Relaxed structures: P63mc CdBr2(0001) [4H polytype] on C2/m MgV2O6(201)

7 cells of CdBr2(0001) on 3 of MgV2O6(201), with [1-540] along [010]; the film is strained by +3.7% and −1.4% in the plane and −0.7% along its normal. The learned potential PET-MAD placed the film on the substrate, for up to three pairs of terminations. DFT then relaxed up to 6 Å on each side of the interface, with the rest of the substrate held and the rest of the film rigid, and the same atoms of each slab alone.

The interface (56 Br, 28 Cd, 21 Mg, 126 O and 42 V atoms), relaxed in r2SCAN+rVV10:
273
Lattice="-10.4064 0 0 -5.2032 -9.4833 0 0 0 60.48" pbc="T T F"
O -12.14 -4.188 7.583
O -8.672 -4.188 7.583
O -5.203 -4.188 7.583
O -12.139 -8.967 8.819
O -8.67 -8.967 8.819
O -5.201 -8.967 8.819
V -12.142 -3.77 9.096
V -8.673 -3.77 9.096
V -5.204 -3.77 9.096
O -8.671 -1.514 9.054
O -5.202 -1.514 9.054
O -1.733 -1.514 9.054
O -10.406 -3.127 9.374
O -6.937 -3.127 9.374
O -3.468 -3.127 9.374
V -10.407 -1.025 9.458
V -6.938 -1.025 9.458
V -3.469 -1.025 9.458
Mg -12.141 -7.227 9.783
Mg -8.672 -7.227 9.783
Mg -5.203 -7.227 9.783
O -12.141 -5.271 9.967
O -8.672 -5.271 9.967
O -5.204 -5.271 9.967
O -13.875 -7.585 10.7
O -10.406 -7.585 10.7
O -6.937 -7.585 10.7
O -10.406 -0.786 11.118
O -6.937 -0.786 11.118
O -3.468 -0.786 11.118
O -8.673 -3.103 11.72
O -5.204 -3.103 11.72
O -1.735 -3.103 11.72
O -10.407 -5.174 12.18
O -6.938 -5.174 12.18
O -3.469 -5.174 12.18
Mg -8.672 -1.214 12.343
Mg -5.203 -1.214 12.343
Mg -1.735 -1.214 12.343
V -13.875 -7.285 12.375
V -10.406 -7.285 12.375
V -6.938 -7.285 12.375
V -12.142 -4.594 12.394
V -8.673 -4.594 12.394
V -5.204 -4.594 12.394
O -12.141 -6.793 12.538
O -8.672 -6.793 12.538
O -5.203 -6.793 12.538
O -13.876 -8.796 13.067
O -10.407 -8.796 13.067
O -6.938 -8.796 13.067
O -10.406 -1.668 13.585
O -6.938 -1.668 13.585
O -3.469 -1.668 13.585
O -12.141 -4.338 14.059
O -8.672 -4.338 14.059
O -5.203 -4.338 14.059
O -13.875 -6.677 14.629
O -10.406 -6.677 14.629
O -6.938 -6.677 14.629
O -12.141 -8.726 15.129
O -8.672 -8.726 15.129
O -5.203 -8.726 15.129
V -10.406 -1.372 15.236
V -6.938 -1.372 15.236
V -3.469 -1.372 15.236
Mg -10.406 -4.777 15.303
Mg -6.938 -4.777 15.303
Mg -3.469 -4.777 15.303
V -13.875 -8.182 15.37
V -10.406 -8.182 15.37
V -6.938 -8.182 15.37
O -8.672 -0.828 15.477
O -5.203 -0.828 15.477
O -1.734 -0.828 15.477
O -10.406 -2.877 15.976
O -6.938 -2.877 15.976
O -3.469 -2.877 15.976
O -12.141 -5.216 16.547
O -8.672 -5.216 16.547
O -5.203 -5.216 16.547
O -13.875 -7.886 17.021
O -10.406 -7.886 17.021
O -6.938 -7.886 17.021
O -10.406 -0.741 17.591
O -6.938 -0.741 17.591
O -3.469 -0.741 17.591
O -8.672 -2.791 18.091
O -5.203 -2.791 18.091
O -1.734 -2.791 18.091
V -12.141 -4.919 18.197
V -8.672 -4.919 18.197
V -5.203 -4.919 18.197
Mg -12.141 -8.325 18.264
Mg -8.672 -8.325 18.264
Mg -5.203 -8.325 18.264
V -10.406 -2.247 18.332
V -6.938 -2.247 18.332
V -3.469 -2.247 18.332
O -10.406 -4.375 18.438
O -6.938 -4.375 18.438
O -3.469 -4.375 18.438
O -12.141 -6.424 18.938
O -8.672 -6.424 18.938
O -5.203 -6.424 18.938
O -13.875 -8.763 19.508
O -10.406 -8.763 19.508
O -6.938 -8.763 19.508
O -10.406 -1.95 19.982
O -6.938 -1.95 19.982
O -3.469 -1.95 19.982
O -12.141 -4.289 20.552
O -8.672 -4.289 20.552
O -5.203 -4.289 20.552
O -13.875 -6.338 21.052
O -10.406 -6.338 21.052
O -6.938 -6.338 21.052
V -13.875 -8.466 21.159
V -10.406 -8.466 21.159
V -6.938 -8.466 21.159
Mg -8.672 -2.389 21.226
Mg -5.203 -2.389 21.226
Mg -1.734 -2.389 21.226
V -12.141 -5.794 21.293
V -8.672 -5.794 21.293
V -5.203 -5.794 21.293
O -12.141 -7.923 21.4
O -8.672 -7.923 21.4
O -5.203 -7.923 21.4
O -8.672 -0.489 21.9
O -5.203 -0.489 21.9
O -1.734 -0.489 21.9
O -10.406 -2.827 22.47
O -6.938 -2.827 22.47
O -3.469 -2.827 22.47
O -12.141 -5.517 22.934
O -8.672 -5.52 22.934
O -5.204 -5.518 22.933
O -13.879 -7.86 23.463
O -10.403 -7.859 23.465
O -6.939 -7.859 23.464
O -10.409 -0.386 23.988
O -6.938 -0.382 23.985
O -3.469 -0.389 23.979
V -6.941 -9.374 24.15
V -10.406 -2.585 24.137
V -6.939 -2.589 24.141
V -3.471 -2.586 24.137
V -13.876 -9.374 24.15
V -10.406 -9.374 24.151
Mg -10.408 -5.97 24.196
Mg -6.94 -5.971 24.194
Mg -3.469 -5.97 24.192
O -8.673 -2.003 24.329
O -5.205 -2.005 24.331
O -1.735 -2.009 24.338
O -10.397 -4.083 24.813
O -6.942 -4.088 24.813
O -3.479 -4.084 24.811
O -12.145 -6.421 25.409
O -8.675 -6.394 25.42
O -5.203 -6.396 25.411
O -13.876 -9.089 25.833
O -10.403 -9.09 25.834
O -6.945 -9.087 25.832
O -10.405 -1.911 26.497
O -6.941 -1.928 26.456
O -3.475 -1.907 26.492
Mg -12.14 -9.459 26.754
Mg -8.672 -9.439 26.772
Mg -5.209 -9.44 26.753
O -12.148 -4.058 27.019
V -12.146 -6.176 27.07
V -5.205 -6.152 27.071
V -8.676 -6.149 27.081
O -8.684 -4.047 27.131
O -5.197 -4.046 27.107
V -10.434 -3.421 27.36
V -6.938 -3.414 27.365
V -3.455 -3.416 27.355
O -10.419 -5.654 27.477
O -3.467 -5.66 27.482
O -6.938 -5.632 27.473
O -12.146 -7.711 27.714
O -8.67 -7.687 27.722
O -5.225 -7.691 27.708
O -10.524 -2.993 28.873
O -3.389 -2.982 28.868
O -6.921 -2.912 28.858
Br -11.053 -9.178 31.021
Br -8.046 -6.39 31.045
Br -11.809 -5.105 31.045
Br -2.109 -0.961 31.038
Br -4.317 -7.8 31.088
Br -5.12 -3.801 31.205
Br -8.771 -2.324 31.23
Cd -10.294 -6.889 32.536
Cd -6.578 -8.234 32.604
Cd -11.049 -2.817 32.579
Cd -4.351 -1.475 32.583
Cd -3.6 -5.552 32.673
Cd -7.325 -4.18 32.745
Cd -8.064 -0.105 32.717
Br -8.843 -8.684 34.109
Br -12.498 -7.341 34.171
Br -5.846 -6.041 34.216
Br -9.595 -4.665 34.163
Br -2.833 -3.252 34.151
Br -6.532 -1.888 34.229
Br -10.346 -0.548 34.193
Br -11.114 -9.191 37.31
Br -4.424 -7.836 37.31
Br -8.141 -6.481 37.31
Br -11.857 -5.126 37.31
Br -5.168 -3.771 37.31
Br -8.884 -2.417 37.31
Br -2.194 -1.062 37.31
Cd -8.885 -8.739 38.859
Cd -12.601 -7.384 38.859
Cd -5.911 -6.029 38.859
Cd -9.628 -4.675 38.859
Cd -2.938 -3.32 38.859
Cd -6.655 -1.965 38.859
Cd -10.371 -0.61 38.859
Br -6.658 -8.29 40.411
Br -10.374 -6.935 40.411
Br -3.685 -5.581 40.411
Br -7.401 -4.226 40.411
Br -11.118 -2.871 40.411
Br -4.428 -1.516 40.411
Br -8.144 -0.162 40.411
Br -11.104 -9.189 43.572
Br -4.415 -7.834 43.572
Br -8.131 -6.48 43.572
Br -11.848 -5.125 43.572
Br -5.158 -3.77 43.572
Br -8.874 -2.415 43.572
Br -2.184 -1.061 43.572
Cd -6.644 -8.285 45.125
Cd -10.36 -6.93 45.125
Cd -3.671 -5.576 45.125
Cd -7.387 -4.221 45.125
Cd -11.104 -2.866 45.125
Cd -4.414 -1.511 45.125
Cd -8.13 -0.157 45.125
Br -8.873 -8.735 46.678
Br -12.589 -7.381 46.678
Br -5.899 -6.026 46.678
Br -9.616 -4.671 46.678
Br -2.926 -3.316 46.678
Br -6.643 -1.961 46.678
Br -10.359 -0.607 46.678
Br -11.161 -9.219 49.802
Br -4.471 -7.864 49.802
Br -8.187 -6.51 49.802
Br -11.904 -5.155 49.802
Br -5.214 -3.8 49.802
Br -8.931 -2.445 49.802
Br -2.241 -1.091 49.802
Cd -8.928 -8.765 51.341
Cd -12.645 -7.411 51.341
Cd -5.955 -6.056 51.341
Cd -9.671 -4.701 51.341
Cd -2.982 -3.346 51.341
Cd -6.698 -1.992 51.341
Cd -10.415 -0.637 51.341
Br -6.699 -8.315 52.88
Br -10.415 -6.96 52.88
Br -3.726 -5.605 52.88
Br -7.442 -4.251 52.88
Br -11.159 -2.896 52.88
Br -4.469 -1.541 52.88
Br -8.185 -0.186 52.88

The strained slab of P63mc CdBr2(0001) [4H polytype] alone (56 Br and 28 Cd atoms), relaxed in r2SCAN+rVV10:
84
Lattice="-10.4064 0 0 -5.2032 -9.4833 0 0 0 35.84" pbc="T T F"
Br -11.026 -9.144 7.024
Br -4.336 -7.793 7.028
Br -8.056 -6.438 7.028
Br -11.769 -5.083 7.023
Br -5.079 -3.726 7.027
Br -8.797 -2.371 7.025
Br -2.106 -1.015 7.024
Cd -6.564 -8.239 8.572
Cd -10.284 -6.884 8.571
Cd -3.591 -5.53 8.569
Cd -7.31 -4.173 8.569
Cd -11.027 -2.819 8.566
Cd -4.333 -1.462 8.57
Cd -8.05 -0.111 8.569
Br -8.797 -8.684 10.109
Br -12.514 -7.335 10.109
Br -5.822 -5.978 10.109
Br -9.542 -4.624 10.108
Br -2.849 -3.271 10.107
Br -6.564 -1.915 10.11
Br -10.279 -0.563 10.107
Br -11.085 -9.176 13.247
Br -4.396 -7.822 13.247
Br -8.112 -6.467 13.247
Br -11.829 -5.112 13.247
Br -5.139 -3.757 13.247
Br -8.855 -2.403 13.247
Br -2.166 -1.048 13.247
Cd -8.856 -8.725 14.796
Cd -12.572 -7.37 14.796
Cd -5.883 -6.015 14.796
Cd -9.599 -4.66 14.796
Cd -2.909 -3.306 14.796
Cd -6.626 -1.951 14.796
Cd -10.342 -0.596 14.796
Br -6.629 -8.276 16.348
Br -10.346 -6.921 16.348
Br -3.656 -5.566 16.348
Br -7.372 -4.212 16.348
Br -11.089 -2.857 16.348
Br -4.399 -1.502 16.348
Br -8.116 -0.147 16.348
Br -11.076 -9.175 19.509
Br -4.386 -7.82 19.509
Br -8.102 -6.465 19.509
Br -11.819 -5.111 19.509
Br -5.129 -3.756 19.509
Br -8.846 -2.401 19.509
Br -2.156 -1.046 19.509
Cd -6.615 -8.271 21.062
Cd -10.332 -6.916 21.062
Cd -3.642 -5.561 21.062
Cd -7.358 -4.207 21.062
Cd -11.075 -2.852 21.062
Cd -4.385 -1.497 21.062
Cd -8.102 -0.142 21.062
Br -8.844 -8.721 22.615
Br -12.56 -7.366 22.615
Br -5.87 -6.012 22.615
Br -9.587 -4.657 22.615
Br -2.897 -3.302 22.615
Br -6.614 -1.947 22.615
Br -10.33 -0.593 22.615
Br -11.132 -9.205 25.739
Br -4.442 -7.85 25.739
Br -8.159 -6.495 25.739
Br -11.875 -5.141 25.739
Br -5.185 -3.786 25.739
Br -8.902 -2.431 25.739
Br -2.212 -1.077 25.739
Cd -8.899 -8.751 27.278
Cd -12.616 -7.396 27.278
Cd -5.926 -6.042 27.278
Cd -9.643 -4.687 27.278
Cd -2.953 -3.332 27.278
Cd -6.67 -1.977 27.278
Cd -10.386 -0.623 27.278
Br -6.67 -8.301 28.817
Br -10.387 -6.946 28.817
Br -3.697 -5.591 28.817
Br -7.413 -4.237 28.817
Br -11.13 -2.882 28.817
Br -4.44 -1.527 28.817
Br -8.157 -0.172 28.817
